Relaxed point defects in YSc3O6 (Ia-3)

Each is one defect in a periodic cell, named by the atoms that it adds and removes. Nearby atoms may have rearranged, and its site needn't be the most stable one. Unless it was free, the lattice is the bulk crystal's, which may come from another functional.

Sn in place of one Y atom (O96Sc48SnY15, atomic moments summing to 0.8 μB), relaxed in r2SCAN:
160
Lattice="-10.0318 -10.0318 0 -10.0318 0 -10.0318 0 -10.0318 -10.0318" pbc="T T T"
O -11.501 -11.344 -19.054
O -14.023 -13.56 -18.745
O -16.369 -16.07 -18.576
Sc -12.847 -15.046 -17.556
Sc -12.227 -10.034 -17.559
Sc -10.023 -7.527 -17.251
Sc -15.046 -12.538 -17.249
O -16.369 -14.024 -16.534
O -13.725 -11.051 -16.534
O -8.706 -9.008 -16.531
O -16.069 -18.576 -16.37
O -14.024 -16.534 -16.369
O -11.054 -11.518 -16.374
O -18.576 -16.37 -16.07
O -13.561 -13.725 -16.071
O -11.517 -8.709 -16.075
Y -10.029 -10.032 -15.05
Sc -12.538 -17.249 -15.046
Y -15.046 -15.047 -15.047
Sc -17.556 -12.847 -15.047
Sc -12.54 -12.231 -15.049
Sc -7.523 -7.832 -15.044
O -13.56 -18.745 -14.023
O -16.533 -16.37 -14.024
O -11.519 -13.725 -14.026
O -8.545 -11.354 -14.025
O -13.561 -8.711 -14.026
O -11.051 -16.533 -13.725
O -16.071 -13.561 -13.725
O -14.026 -11.519 -13.726
O -9.01 -8.547 -13.724
O -11.054 -6.503 -13.727
O -13.725 -16.071 -13.561
O -18.745 -14.023 -13.56
O -8.71 -14.027 -13.562
O -11.353 -11.054 -13.564
O -6.337 -9.01 -13.56
Sc -15.046 -17.557 -12.846
Sc -10.032 -12.54 -12.848
Sc -17.249 -15.046 -12.539
Sc -12.231 -15.049 -12.54
Sc -12.847 -10.033 -12.541
Sc -7.832 -10.032 -12.539
Sc -2.813 -10.041 -12.538
Sc -12.232 -5.019 -12.54
Sc -10.033 -17.558 -12.227
Sc -15.049 -12.54 -12.231
Sc -5.02 -12.541 -12.232
Sc -10.031 -7.524 -12.231
O -11.344 -19.053 -11.502
O -8.709 -16.074 -11.516
O -13.726 -14.026 -11.519
O -16.374 -11.054 -11.518
O -6.339 -11.054 -11.517
O -11.353 -9.011 -11.519
O -8.709 -6.039 -11.518
O -11.054 -13.563 -11.354
O -9.011 -11.519 -11.353
O -14.024 -8.546 -11.354
O -3.989 -8.548 -11.354
O -6.037 -6.502 -11.353
O -11.055 -3.532 -11.358
O -19.053 -11.501 -11.344
O -11.518 -16.374 -11.054
O -16.534 -13.725 -11.052
O -6.504 -13.727 -11.054
O -13.563 -11.354 -11.054
O -3.532 -11.358 -11.056
O -8.545 -8.71 -11.053
O -11.517 -6.339 -11.054
Sc -7.526 -17.251 -10.024
Y -10.032 -15.05 -10.03
Sc -12.54 -12.847 -10.032
Sc -17.558 -12.227 -10.033
Sc -7.524 -12.231 -10.031
Y -15.05 -10.03 -10.032
Y -10.032 -10.032 -10.032
Y -5.013 -10.034 -10.032
Sc -12.539 -7.833 -10.032
Sc -2.505 -7.837 -10.031
Sc -7.523 -7.216 -10.032
Y -10.032 -5.014 -10.034
Y -5.015 -5.016 -10.032
Sc -12.537 -2.814 -10.04
O -8.547 -13.724 -9.01
O -11.518 -11.354 -9.011
O -16.531 -8.706 -9.007
O -6.5 -8.71 -9.01
O -13.56 -6.337 -9.01
O -3.529 -6.339 -9.012
O -8.546 -3.689 -9.01
O -9.008 -16.531 -8.706
O -14.026 -13.562 -8.711
O -16.075 -11.516 -8.709
O -6.039 -11.518 -8.709
O -1.009 -8.563 -8.72
O -11.052 -8.545 -8.71
O -9.009 -6.501 -8.71
O -8.721 -1.01 -8.563
O -11.354 -14.025 -8.546
O -8.71 -11.053 -8.545
O -13.724 -9.01 -8.547
O -3.689 -9.01 -8.546
O -6.338 -6.038 -8.545
O -11.354 -3.99 -8.547
Sc -10.032 -12.54 -7.832
Sc -15.044 -7.523 -7.833
Sc -5.014 -7.524 -7.833
Sc -10.031 -2.506 -7.836
Sc -7.832 -15.045 -7.524
Sc -17.251 -10.023 -7.526
Sc -12.231 -10.032 -7.525
Sc -7.216 -10.031 -7.523
Sc -7.832 -5.015 -7.524
Sc -2.815 -5.018 -7.525
Sc -10.031 -7.523 -7.216
Sc -5.017 -2.507 -7.217
O -13.726 -11.054 -6.504
O -8.71 -9.01 -6.5
O -11.353 -6.037 -6.502
O -1.319 -6.041 -6.504
O -6.339 -3.992 -6.503
O -9.009 -13.56 -6.337
O -11.053 -11.517 -6.339
O -6.037 -8.545 -6.338
O -3.993 -6.503 -6.339
O -9.012 -3.53 -6.339
O -6.502 -11.353 -6.038
O -11.518 -8.71 -6.039
O -8.545 -6.338 -6.038
O -3.53 -3.694 -6.04
O -6.504 -1.319 -6.041
Sc -12.54 -12.232 -5.02
Y -10.033 -10.032 -5.014
Y -5.016 -10.032 -5.016
Sc -7.523 -7.832 -5.015
Sc -2.507 -7.217 -5.017
Y -10.032 -5.016 -5.016
Y -5.017 -5.017 -5.017
Y 0 -5.016 -5.016
Sc -7.525 -2.815 -5.018
Y -5.016 0 -5.016
O -8.546 -11.354 -3.989
O -6.502 -6.339 -3.993
O -1.488 -3.694 -3.994
O -9.009 -8.546 -3.689
O -6.039 -3.53 -3.695
O -3.994 -1.488 -3.694
O -11.357 -11.056 -3.533
O -6.338 -9.012 -3.53
O -3.694 -6.04 -3.53
Sc -10.04 -12.537 -2.814
Sc -5.017 -7.526 -2.814
Sc -7.836 -10.03 -2.505
Sc -7.217 -5.017 -2.508
O -3.694 -3.994 -1.488
O -6.04 -6.504 -1.318
O -8.563 -8.72 -1.009
Y -5.016 -5.016 0
Sn -0.001 0 -0.001

V in place of one Sc atom (O48Sc23VY8, charge +2), loosely relaxed in r2SCAN:
80
Lattice="0 0 -10.0318 0 10.0318 0 10.0318 0 0" pbc="T T T"
Y 5.01 10.022 -10.015
O 6.511 3.692 -8.993
O 1.471 6.395 -8.988
O 8.61 8.705 -8.999
O 3.328 1.117 -8.796
O 9.008 1.481 -8.716
O 1.013 3.562 -8.722
O 6.042 6.498 -8.726
O 3.981 8.53 -8.727
O 6.315 1.028 -8.534
O 3.691 3.922 -8.548
O 8.715 6.046 -8.532
O 1.436 9.125 -8.426
Sc 5.052 2.521 -7.771
Sc 9.999 7.484 -7.802
V 2.687 0.001 -7.523
Sc 2.203 5.014 -7.525
Sc 7.226 5.016 -7.526
Sc 7.841 10.03 -7.525
Sc 5.049 7.507 -7.282
Sc 9.998 2.546 -7.247
O 1.434 0.905 -6.622
O 8.712 3.984 -6.516
O 3.689 6.106 -6.502
O 6.313 9.001 -6.518
O 3.976 1.496 -6.327
O 6.04 3.532 -6.324
O 1.012 6.467 -6.329
O 9.008 8.55 -6.332
O 3.328 8.911 -6.254
O 8.609 1.325 -6.051
O 1.471 3.635 -6.063
O 6.511 6.339 -6.057
Y 5.011 0.011 -5.037
Sc 2.555 2.228 -4.977
Sc 7.53 2.804 -5.007
Y 5.032 5.048 -5.011
Y 10.027 4.985 -5.007
Sc 2.456 7.191 -4.998
Sc 7.523 7.82 -5.016
Y 10.03 10.015 -4.992
O 6.495 1.306 -4.02
O 3.54 3.71 -3.995
O 8.555 6.333 -3.993
O 1.517 8.71 -4.001
O 1.035 1.489 -3.723
O 9.003 3.512 -3.693
O 3.979 6.533 -3.71
O 6.037 8.555 -3.703
O 3.707 1.023 -3.532
O 6.338 3.988 -3.534
O 1.335 6.041 -3.549
O 8.724 9.013 -3.53
Sc 5.031 2.502 -2.81
Sc 10.025 7.521 -2.806
Sc 2.221 0 -2.511
Sc 7.21 0 -2.51
Sc 2.824 5.014 -2.51
Sc 7.825 5.014 -2.509
Sc 10.025 2.511 -2.212
Sc 5.031 7.527 -2.21
O 8.724 1.018 -1.487
O 1.335 3.99 -1.47
O 6.338 6.042 -1.487
O 3.707 9.007 -1.49
O 6.037 1.478 -1.316
O 3.98 3.499 -1.31
O 9.004 6.517 -1.326
O 1.036 8.543 -1.295
O 1.518 1.32 -1.019
O 8.555 3.697 -1.025
O 3.54 6.32 -1.025
O 6.495 8.725 -1
Y -0.001 0.018 -0.024
Sc 7.523 2.209 -0.002
Sc 2.457 2.838 -0.022
Y 5.034 4.982 -0.008
Y 10.026 5.042 -0.011
Sc 7.53 7.226 -0.012
Sc 2.558 7.803 -0.042

V in place of one Sc atom (O48Sc23VY8, charge -2, atomic moments summing to 1.9 μB), loosely relaxed in r2SCAN:
80
Lattice="0 0 -10.0318 0 10.0318 0 10.0318 0 0" pbc="T T T"
Y 0.041 0.02 -9.992
Y 4.992 -0.001 -10.002
Sc 2.513 2.826 -10.029
Sc 7.524 7.219 -10.028
Sc 2.503 7.848 -10.006
O 3.539 1.372 -9.069
O 6.502 3.694 -9.02
O 1.491 6.317 -9.022
O 8.551 8.72 -9.019
O 9.009 1.494 -8.701
O 1.014 3.535 -8.709
O 6.038 6.506 -8.71
O 4.011 8.521 -8.709
O 8.71 6.036 -8.55
O 1.331 8.974 -8.558
O 6.338 1.021 -8.539
O 3.691 4.016 -8.549
Sc 4.991 2.497 -7.845
Sc 0.023 7.532 -7.846
V 2.859 -0.001 -7.526
Sc 2.19 5.014 -7.524
Sc 7.209 5.015 -7.524
Sc 7.835 10.03 -7.526
Sc 0.022 2.499 -7.203
Sc 4.991 7.531 -7.207
O 1.33 1.056 -6.497
O 8.711 3.997 -6.504
O 3.691 6.014 -6.499
O 6.338 9.007 -6.508
O 4.013 1.509 -6.341
O 6.038 3.532 -6.344
O 1.016 6.496 -6.341
O 9.009 8.53 -6.345
O 8.551 1.308 -6.033
O 1.487 3.71 -6.027
O 6.502 6.337 -6.029
O 3.533 8.661 -5.986
Y 0.041 10.011 -5.057
Sc 2.505 2.181 -5.045
Sc 7.521 2.808 -5.025
Y 5.017 5.006 -5.019
Y 10.024 5.018 -5.012
Sc 2.516 7.204 -5.021
Sc 7.521 7.848 -5.016
Y 4.992 10.031 -5.049
O 6.498 1.316 -4.001
O 3.529 3.688 -4.001
O 8.537 6.341 -3.996
O 1.483 8.697 -3.981
O 1.011 1.482 -3.706
O 9.005 3.524 -3.7
O 4 6.489 -3.689
O 6.028 8.55 -3.696
O 3.686 1.013 -3.536
O 6.335 3.991 -3.527
O 1.308 6.031 -3.515
O 8.712 9.023 -3.544
Sc 5.009 2.496 -2.826
Sc 10.027 7.536 -2.818
Sc 2.184 0.001 -2.509
Sc 7.207 0 -2.509
Sc 2.817 5.013 -2.511
Sc 7.834 5.015 -2.51
Sc 10.026 2.493 -2.203
Sc 5.009 7.534 -2.191
O 8.712 1.008 -1.473
O 1.308 3.997 -1.5
O 6.335 6.039 -1.495
O 3.686 9.018 -1.485
O 6.032 1.481 -1.32
O 4 3.535 -1.326
O 9.007 6.505 -1.321
O 1.011 8.554 -1.316
O 1.481 1.335 -1.037
O 8.533 3.691 -1.024
O 3.527 6.339 -1.021
O 6.494 8.711 -1.017
Sc 7.524 2.184 0
Y 5.018 5.024 0
Y 10.023 5.011 -0.005

V in place of one Sc atom (O48Sc23VY8, charge -1, atomic moments summing to 2.7 μB), loosely relaxed in r2SCAN:
80
Lattice="0 0 -10.0318 0 10.0318 0 10.0318 0 0" pbc="T T T"
Y 0.041 0.02 -9.99
Sc 2.515 2.822 -10.028
Y 5.016 5.025 -10.029
Sc 7.524 7.224 -10.027
Sc 2.503 7.844 -10.004
Y 4.99 10.03 -10.004
O 3.541 1.374 -9.068
O 6.501 3.695 -9.018
O 1.485 6.319 -9.018
O 8.55 8.719 -9.016
O 9.002 1.496 -8.703
O 1.018 3.536 -8.709
O 6.044 6.502 -8.707
O 4.01 8.519 -8.711
O 8.709 6.036 -8.555
O 1.328 8.967 -8.556
O 6.341 1.023 -8.547
O 3.691 4.014 -8.55
Sc 4.989 2.495 -7.841
Sc 0.023 7.53 -7.84
V 2.855 0 -7.526
Sc 2.196 5.015 -7.525
Sc 7.214 5.015 -7.526
Sc 7.832 10.03 -7.526
Sc 0.022 2.501 -7.209
Sc 4.989 7.534 -7.21
O 1.328 1.064 -6.498
O 8.707 3.996 -6.495
O 3.691 6.016 -6.5
O 6.34 9.007 -6.505
O 4.009 1.511 -6.339
O 6.044 3.53 -6.344
O 1.018 6.496 -6.341
O 9.002 8.534 -6.346
O 8.55 1.31 -6.035
O 1.486 3.711 -6.031
O 6.502 6.335 -6.032
O 3.54 8.658 -5.986
Y 0.043 10.013 -5.061
Y 4.99 0.001 -5.047
Sc 2.502 2.186 -5.046
Sc 7.524 2.806 -5.025
Y 5.016 5.004 -5.022
Y 10.027 5.019 -5.012
Sc 2.516 7.207 -5.023
Sc 7.519 7.839 -5.016
O 6.493 1.32 -3.995
O 3.529 3.689 -3.996
O 8.54 6.34 -3.99
O 1.481 8.696 -3.979
O 1.013 1.474 -3.702
O 9.003 3.527 -3.698
O 3.998 6.486 -3.688
O 6.033 8.553 -3.695
O 3.686 1.017 -3.535
O 6.335 3.989 -3.529
O 1.31 6.036 -3.518
O 8.713 9.018 -3.549
Sc 5.008 2.498 -2.821
Sc 10.03 7.536 -2.811
Sc 2.19 0 -2.509
Sc 7.215 0 -2.509
Sc 2.812 5.014 -2.51
Sc 7.827 5.014 -2.51
Sc 10.028 2.494 -2.207
Sc 5.007 7.532 -2.198
O 8.712 1.012 -1.469
O 1.309 3.994 -1.503
O 6.335 6.041 -1.492
O 3.684 9.012 -1.481
O 6.034 1.479 -1.323
O 3.998 3.543 -1.33
O 9.003 6.5 -1.321
O 1.013 8.556 -1.316
O 1.48 1.334 -1.04
O 8.539 3.689 -1.029
O 3.528 6.34 -1.023
O 6.493 8.71 -1.023
Sc 7.52 2.192 0
Y 10.027 5.008 -0.006

V in place of one Sc atom (O96Sc47VY16, atomic moments summing to 1.9 μB), loosely relaxed in r2SCAN:
160
Lattice="-10.0318 -10.0318 0 -10.0318 0 -10.0318 0 -10.0318 -10.0318" pbc="T T T"
Y -20.037 -20.05 -20.047
O -11.492 -11.35 -19.043
O -14.02 -13.559 -18.742
O -16.369 -16.081 -18.58
Sc -12.846 -15.048 -17.555
Sc -12.223 -10.032 -17.556
Sc -10.015 -7.531 -17.254
Sc -15.044 -12.539 -17.246
O -8.667 -9.036 -16.568
O -16.368 -14.027 -16.535
O -13.719 -11.051 -16.534
O -16.073 -18.584 -16.376
O -14.029 -16.536 -16.368
O -11.05 -11.522 -16.37
O -18.578 -16.378 -16.073
O -13.559 -13.725 -16.069
O -11.493 -8.714 -16.068
Y -10.004 -10.044 -15.064
Sc -7.514 -7.84 -15.059
Sc -12.542 -17.251 -15.048
Y -15.045 -15.046 -15.045
Sc -17.554 -12.849 -15.047
Sc -12.536 -12.23 -15.045
Y -15.045 -10.031 -15.046
Y -10.032 -5.018 -15.047
O -13.568 -18.747 -14.036
O -16.533 -16.371 -14.03
O -11.515 -13.725 -14.024
O -8.538 -11.357 -14.022
O -13.557 -8.711 -14.025
O -11.054 -16.538 -13.725
O -16.068 -13.56 -13.723
O -14.023 -11.519 -13.723
O -9.01 -8.548 -13.738
O -11.052 -6.501 -13.726
O -13.725 -16.073 -13.56
O -18.742 -14.025 -13.561
O -8.706 -14.024 -13.569
O -11.344 -11.046 -13.57
O -6.339 -9.016 -13.567
Sc -15.049 -17.562 -12.855
Sc -10.028 -12.536 -12.849
Sc -17.247 -15.048 -12.54
Sc -12.231 -15.048 -12.54
Sc -12.848 -10.033 -12.535
Sc -7.832 -10.031 -12.541
Sc -2.816 -10.031 -12.546
Sc -12.231 -5.016 -12.54
Sc -10.028 -17.559 -12.231
Sc -15.049 -12.534 -12.225
Sc -5.015 -12.537 -12.232
Sc -10.032 -7.526 -12.236
O -11.344 -19.049 -11.51
O -8.707 -16.071 -11.512
O -13.725 -14.023 -11.52
O -6.338 -11.053 -11.517
O -16.371 -11.049 -11.512
O -11.355 -9.009 -11.516
O -8.71 -6.038 -11.519
O -11.054 -13.558 -11.355
O -9.009 -11.517 -11.351
O -3.991 -8.546 -11.358
O -6.036 -6.503 -11.357
O -11.052 -3.53 -11.354
O -19.042 -11.516 -11.34
O -14.032 -8.545 -11.348
O -11.514 -16.371 -11.055
O -6.5 -13.728 -11.056
O -3.525 -11.353 -11.055
O -8.545 -8.709 -11.058
O -11.518 -6.337 -11.053
O -16.533 -13.724 -11.05
O -13.568 -11.349 -11.044
Sc -7.525 -17.262 -10.019
Y -15.044 -15.049 -10.035
Y -10.032 -15.044 -10.033
Sc -12.542 -12.845 -10.031
Sc -17.545 -12.223 -10.02
Sc -7.522 -12.232 -10.032
Y -15.062 -10.03 -10.013
Y -10.031 -10.03 -10.031
Y -5.013 -10.033 -10.034
Sc -12.543 -7.832 -10.031
Sc -2.505 -7.834 -10.036
Sc -7.522 -7.215 -10.034
Y -15.043 -5.017 -10.03
Y -10.032 -5.015 -10.033
Sc -12.531 -2.812 -10.031
O -8.543 -13.727 -9.009
O -11.517 -11.352 -9.009
O -16.588 -8.754 -8.953
O -6.499 -8.71 -9.011
O -13.561 -6.337 -9.008
O -3.526 -6.339 -9.012
O -8.547 -3.685 -9.007
O -9.009 -16.533 -8.714
O -14.029 -13.561 -8.712
O -16.073 -11.511 -8.704
O -6.034 -11.519 -8.71
O -11.056 -8.545 -8.709
O -1.018 -8.54 -8.71
O -9.007 -6.499 -8.71
O -11.354 -14.024 -8.546
O -8.708 -11.054 -8.545
O -13.732 -9.007 -8.543
O -3.688 -9.012 -8.547
O -6.335 -6.036 -8.545
O -11.346 -3.988 -8.539
O -8.666 -0.996 -8.511
Sc -10.031 -12.54 -7.831
Sc -15.056 -7.533 -7.818
Sc -5.012 -7.524 -7.834
Sc -10.015 -2.502 -7.825
Sc -7.829 -15.052 -7.525
V -17.267 -10.033 -7.524
Sc -12.235 -10.031 -7.524
Sc -7.213 -10.032 -7.524
Sc -7.829 -5.012 -7.524
Sc -2.813 -5.017 -7.524
Sc -10.031 -7.524 -7.216
Sc -5.024 -2.499 -7.23
O -13.732 -11.057 -6.506
O -8.708 -9.01 -6.503
O -11.354 -6.039 -6.502
O -1.315 -6.044 -6.507
O -6.337 -3.983 -6.5
O -9.007 -13.566 -6.338
O -11.056 -11.518 -6.339
O -6.035 -8.545 -6.339
O -3.988 -6.506 -6.338
O -9.01 -3.532 -6.334
O -6.556 -1.277 -6.096
O -6.499 -11.354 -6.036
O -11.517 -8.711 -6.038
O -8.542 -6.337 -6.039
O -3.53 -3.695 -6.041
Sc -12.543 -12.232 -5.018
Y -15.062 -10.033 -5.036
Y -10.031 -10.034 -5.017
Sc -7.522 -7.832 -5.015
Sc -2.499 -7.22 -5.016
Y -10.032 -5.02 -5.015
Y -5.011 -5.015 -5.018
Sc -7.525 -2.802 -5.03
O -8.545 -11.355 -3.99
O -6.499 -6.336 -3.992
O -1.487 -3.694 -3.995
O -9.009 -8.547 -3.697
O -6.04 -3.52 -3.703
O -4.001 -1.487 -3.7
O -11.355 -11.055 -3.532
O -6.338 -9.012 -3.53
O -3.693 -6.039 -3.53
Sc -10.032 -12.538 -2.812
Sc -5.015 -7.527 -2.816
Sc -7.831 -10.033 -2.507
Sc -7.217 -5.016 -2.508
O -3.693 -3.993 -1.486
O -6.04 -6.511 -1.313
O -8.538 -8.707 -1.027

V in place of one Sc atom (O96Sc47VY16, charge +1, atomic moments summing to 0.9 μB), relaxed in r2SCAN:
160
Lattice="-10.0318 -10.0318 0 -10.0318 0 -10.0318 0 -10.0318 -10.0318" pbc="T T T"
Y -20.038 -20.046 -20.053
Y -15.05 -15.054 -20.056
O -11.475 -11.352 -19.04
O -14.023 -13.564 -18.74
O -16.376 -16.133 -18.582
Sc -12.842 -15.041 -17.554
Sc -12.222 -10.032 -17.556
Sc -10.03 -7.519 -17.257
Sc -15.046 -12.539 -17.247
O -8.616 -9.075 -16.601
O -16.365 -14.04 -16.54
O -13.717 -11.052 -16.533
O -16.071 -18.593 -16.372
O -14.03 -16.532 -16.355
O -11.048 -11.52 -16.371
O -18.586 -16.399 -16.079
O -13.558 -13.724 -16.068
O -11.476 -8.711 -16.071
Sc -17.558 -12.849 -15.05
Y -10.006 -10.05 -15.059
Sc -12.537 -17.255 -15.042
Y -15.037 -15.032 -15.032
Sc -12.536 -12.231 -15.046
Sc -7.503 -7.831 -15.039
Y -10.03 -5.021 -15.044
O -13.579 -18.755 -14.043
O -16.528 -16.369 -14.03
O -11.514 -13.725 -14.022
O -8.524 -11.355 -14.02
O -13.559 -8.71 -14.026
O -11.054 -16.54 -13.723
O -16.074 -13.557 -13.724
O -14.016 -11.514 -13.721
O -9.007 -8.545 -13.747
O -11.06 -6.505 -13.727
O -13.724 -16.079 -13.557
O -18.743 -14.028 -13.562
O -8.71 -14.025 -13.573
O -11.34 -11.044 -13.57
O -6.338 -9.014 -13.565
Sc -15.045 -17.561 -12.846
Sc -10.034 -12.535 -12.844
Sc -17.25 -15.048 -12.54
Sc -12.234 -15.048 -12.54
Sc -12.847 -10.026 -12.537
Sc -7.828 -10.029 -12.529
Sc -2.816 -10.038 -12.543
Sc -12.236 -5.016 -12.54
Sc -10.034 -17.561 -12.236
Sc -15.045 -12.534 -12.234
Sc -5.018 -12.543 -12.229
Sc -10.035 -7.524 -12.237
O -11.34 -19.052 -11.509
O -8.71 -16.071 -11.507
O -13.724 -14.017 -11.524
O -6.337 -11.055 -11.514
O -16.37 -11.05 -11.515
O -11.358 -9.006 -11.514
O -8.711 -6.036 -11.518
O -11.054 -13.556 -11.357
O -9.009 -11.514 -11.352
O -3.984 -8.55 -11.359
O -6.042 -6.507 -11.356
O -11.06 -3.527 -11.353
O -19.039 -11.519 -11.333
O -14.038 -8.542 -11.347
O -11.513 -16.371 -11.058
O -6.503 -13.732 -11.058
O -3.527 -11.354 -11.055
O -8.551 -8.706 -11.058
O -11.518 -6.336 -11.052
O -16.528 -13.727 -11.05
O -13.579 -11.341 -11.037
Sc -7.56 -17.241 -10.039
Y -15.037 -15.063 -10.047
Y -10.042 -15.036 -10.031
Sc -12.537 -12.841 -10.037
Sc -17.536 -12.233 -10.04
Sc -7.522 -12.232 -10.027
Y -15.063 -10.029 -10.022
Y -10.033 -10.03 -10.026
Y -5.016 -10.031 -10.03
Sc -12.545 -7.826 -10.031
Sc -2.504 -7.833 -10.035
Sc -7.527 -7.215 -10.03
Y -10.03 -5.011 -10.036
Sc -12.538 -2.811 -10.03
O -8.539 -13.733 -9.008
O -11.523 -11.349 -9.009
O -6.5 -8.705 -9.01
O -13.562 -6.336 -8.996
O -3.526 -6.34 -9.012
O -8.555 -3.665 -9.001
O -16.709 -8.851 -8.863
O -9.021 -16.527 -8.717
O -14.029 -13.564 -8.725
O -16.07 -11.503 -8.708
O -6.035 -11.517 -8.708
O -11.068 -8.547 -8.706
O -1.017 -8.543 -8.709
O -9.008 -6.49 -8.708
O -11.359 -14.017 -8.547
O -8.71 -11.058 -8.545
O -13.755 -9.002 -8.54
O -3.685 -9.012 -8.547
O -6.333 -6.023 -8.539
O -11.346 -3.987 -8.537
O -8.615 -0.958 -8.479
Sc -10.032 -12.54 -7.828
Sc -15.028 -7.519 -7.783
Sc -5.014 -7.525 -7.833
Sc -10.03 -2.513 -7.823
Sc -7.829 -15.057 -7.523
V -17.286 -10.032 -7.524
Sc -12.243 -10.032 -7.524
Sc -7.216 -10.032 -7.524
Sc -7.829 -5.007 -7.525
Sc -2.81 -5.023 -7.526
Sc -4.997 -2.513 -7.265
Sc -10.032 -7.524 -7.22
O -13.756 -11.062 -6.509
O -8.71 -9.007 -6.504
O -11.359 -6.046 -6.501
O -1.314 -6.045 -6.511
O -6.345 -3.929 -6.497
O -9.008 -13.574 -6.34
O -11.068 -11.517 -6.342
O -6.035 -8.547 -6.34
O -3.991 -6.501 -6.34
O -9.021 -3.537 -6.33
O -6.676 -1.18 -6.185
O -3.53 -3.697 -6.052
O -6.5 -11.359 -6.038
O -11.523 -8.715 -6.038
O -8.539 -6.332 -6.04
Sc -12.545 -12.238 -5.017
Y -10.033 -10.034 -5.022
Y -5.016 -10.033 -5.018
Sc -7.521 -7.832 -5.02
Sc -2.507 -7.221 -5.017
Y -10.042 -5.028 -5.018
Y -5.018 -5.01 -5.024
Sc -7.559 -2.823 -5.01
Y -5.031 -0.003 -5.026
O -8.551 -11.358 -3.99
O -6.502 -6.332 -3.99
O -1.487 -3.696 -3.996
O -9.009 -8.55 -3.696
O -6.047 -3.512 -3.71
O -4.006 -1.49 -3.701
O -11.358 -11.057 -3.534
O -6.337 -9.009 -3.534
O -3.697 -6.033 -3.537
Sc -10.035 -12.54 -2.811
Sc -5.017 -7.521 -2.819
Sc -7.828 -10.035 -2.519
Sc -7.217 -5.016 -2.508
O -3.697 -4 -1.48
O -6.047 -6.52 -1.307
O -8.524 -8.709 -1.028

Mn in place of one Y atom (MnO48Sc24Y7, charge +4, atomic moments summing to 3.8 μB), loosely relaxed in r2SCAN:
80
Lattice="0 0 -10.0318 0 10.0318 0 10.0318 0 0" pbc="T T T"
Sc 7.588 2.124 -10.008
Sc 2.484 2.784 -9.982
O 8.726 8.814 -9.23
O 3.566 1.34 -9.001
O 6.546 3.687 -8.997
O 1.469 6.408 -9.014
O 9.222 1.302 -8.818
O 1.03 3.568 -8.698
O 6.046 6.538 -8.743
O 3.91 8.567 -8.72
O 1.212 9.227 -8.729
O 6.401 1.024 -8.566
O 8.716 6.119 -8.564
O 3.697 3.99 -8.53
Sc 0.025 7.581 -7.906
Sc 5.035 2.5 -7.834
Sc 2.787 0.057 -7.552
Sc 7.903 9.999 -7.585
Sc 2.194 5.041 -7.531
Sc 7.256 5.056 -7.545
Sc 4.996 7.544 -7.261
Sc 0.05 2.488 -7.249
O 6.34 9.01 -6.552
O 1.337 1.036 -6.471
O 8.731 3.986 -6.546
O 3.683 6.067 -6.513
O 9.007 8.557 -6.408
O 3.994 1.5 -6.33
O 6.062 3.528 -6.348
O 1.027 6.547 -6.346
O 8.56 1.318 -6.123
O 6.488 6.338 -6.069
O 3.487 8.731 -6.057
O 1.501 3.699 -6.04
Sc 2.497 2.199 -4.997
Sc 7.544 2.778 -5.039
Y 5.017 5.017 -5.021
Y 10.03 5.018 -5.013
Sc 2.487 7.255 -4.991
Sc 7.521 7.823 -5.045
Y 5.02 10.027 -5.016
Y 10.028 10.031 -5.022
O 6.544 1.294 -3.984
O 3.529 3.686 -3.97
O 8.527 6.328 -4.002
O 1.464 8.713 -3.916
O 9.007 3.486 -3.694
O 3.968 6.494 -3.7
O 6.03 8.522 -3.708
O 1.024 1.466 -3.632
O 8.688 8.995 -3.579
O 3.69 1.036 -3.48
O 6.339 3.965 -3.543
O 1.301 6.049 -3.483
Sc 5.055 2.492 -2.776
Sc 9.969 7.544 -2.793
Sc 2.78 4.99 -2.486
Sc 7.827 4.992 -2.516
Sc 7.243 9.97 -2.49
Sc 2.119 0.03 -2.45
Sc 4.993 7.52 -2.208
Sc 9.997 2.451 -2.136
O 1.315 3.914 -1.477
O 6.33 6.035 -1.508
O 3.628 9.009 -1.485
O 8.814 0.809 -1.312
O 6.122 1.467 -1.319
O 3.984 3.489 -1.301
O 8.997 6.46 -1.345
O 0.808 8.727 -1.223
O 8.555 3.626 -1.027
O 3.492 6.344 -1.029
O 6.461 8.688 -1.037
O 1.3 1.217 -0.809
Sc 7.543 7.24 -0.062
Mn -0.001 0.002 -0.001
Y 5.014 0.001 -0.01
Y 5.017 5.015 -0.005
Y 10.027 5.017 -0.007
Sc 2.443 7.903 -0.038
